Relaxed structures: GaAs0.3125Sb0.6875/In0.5625Ga0.4375As on InP(001)

Each layer is strained to the substrate's lattice, and an alloy is one quasirandom cell.

A superlattice of the two layers (As33Ga35In13Sb15), relaxed in r2SCAN:
96
Lattice="8.3226 0 0 0 8.3226 0 0 0 35.8339" pbc="T T T"
Ga 8.31 4.201 0.701
Ga 4.173 4.173 0.762
Ga 0.058 8.274 0.788
Ga 4.095 8.306 0.871
Sb 2.055 4.168 2.276
Sb 6.268 4.201 2.317
As 2.047 8.293 2.282
Sb 6.268 8.285 2.366
Ga 1.989 1.983 3.724
Ga 2.068 6.313 3.807
Ga 6.356 2.104 3.851
Ga 6.248 6.22 3.967
Sb 4.133 2.078 5.248
As 0.049 2.081 5.261
As 0.042 6.238 5.277
As 4.116 6.232 5.269
Ga 0.014 8.321 6.625
Ga 0.099 4.163 6.69
Ga 4.154 8.225 6.694
Ga 4.054 4.244 6.757
As 2.062 4.179 8.212
Sb 6.253 4.176 8.234
Sb 2.067 8.312 8.229
Sb 6.26 8.304 8.217
Ga 2.078 2.186 9.681
Ga 2.064 6.143 9.703
Ga 6.241 2.061 9.795
Ga 6.258 6.259 9.825
Sb 0.039 2.072 11.336
Sb 4.118 2.08 11.324
Sb 0.042 6.25 11.345
Sb 4.121 6.237 11.333
Ga 4.033 0.002 12.942
Ga 4.161 4.153 12.899
Ga 8.321 4.169 12.878
Ga 0.121 8.311 12.963
Sb 2.067 4.163 14.449
Sb 6.254 4.165 14.449
Sb 6.229 8.315 14.414
As 2.086 8.301 14.477
Ga 2.017 1.99 15.919
Ga 6.324 2.068 15.991
Ga 6.216 6.249 16.025
Ga 2.098 6.308 15.986
As 8.318 6.283 17.325
As 0.026 2.037 17.368
As 4.162 6.194 17.432
Sb 4.151 2.131 17.464
In 0.001 4.185 18.885
Ga 4.161 4.27 18.981
In 8.299 8.297 18.998
In 4.182 8.222 19.091
As 6.174 4.186 20.438
As 2.151 4.27 20.398
As 2.055 8.219 20.591
As 6.265 8.319 20.663
Ga 6.226 2.157 21.921
Ga 2.074 6.18 21.941
Ga 6.248 6.183 21.931
In 2.093 2.143 21.952
As 4.167 6.146 23.295
As 8.317 6.133 23.312
As 4.277 2.184 23.41
As 8.206 2.193 23.392
Ga 4.199 4.204 24.811
Ga 8.283 4.194 24.821
In 4.2 8.289 24.822
In 8.277 8.296 24.837
As 2.085 4.167 26.13
As 2.092 0.013 26.345
As 6.237 4.265 26.251
As 6.222 8.222 26.463
In 6.222 2.146 27.833
In 2.108 2.16 27.829
In 2.105 6.181 27.818
Ga 6.228 6.179 27.817
As 8.216 6.203 29.244
As 4.277 6.12 29.332
As 0.003 2.105 29.37
As 4.168 2.211 29.458
In 4.202 8.29 30.832
In 8.277 8.275 30.845
Ga 4.215 4.206 30.904
In 8.276 4.198 30.916
As 2.185 4.28 32.308
As 2.085 8.207 32.35
As 6.232 0.004 32.484
As 6.145 4.163 32.477
In 2.099 2.091 33.766
Ga 2.116 6.235 33.795
Ga 6.211 6.259 33.844
Ga 6.218 2.067 33.864
As 0.02 6.248 35.15
As 4.144 6.266 35.247
As 4.222 2.052 35.314
As 8.256 2.069 35.265
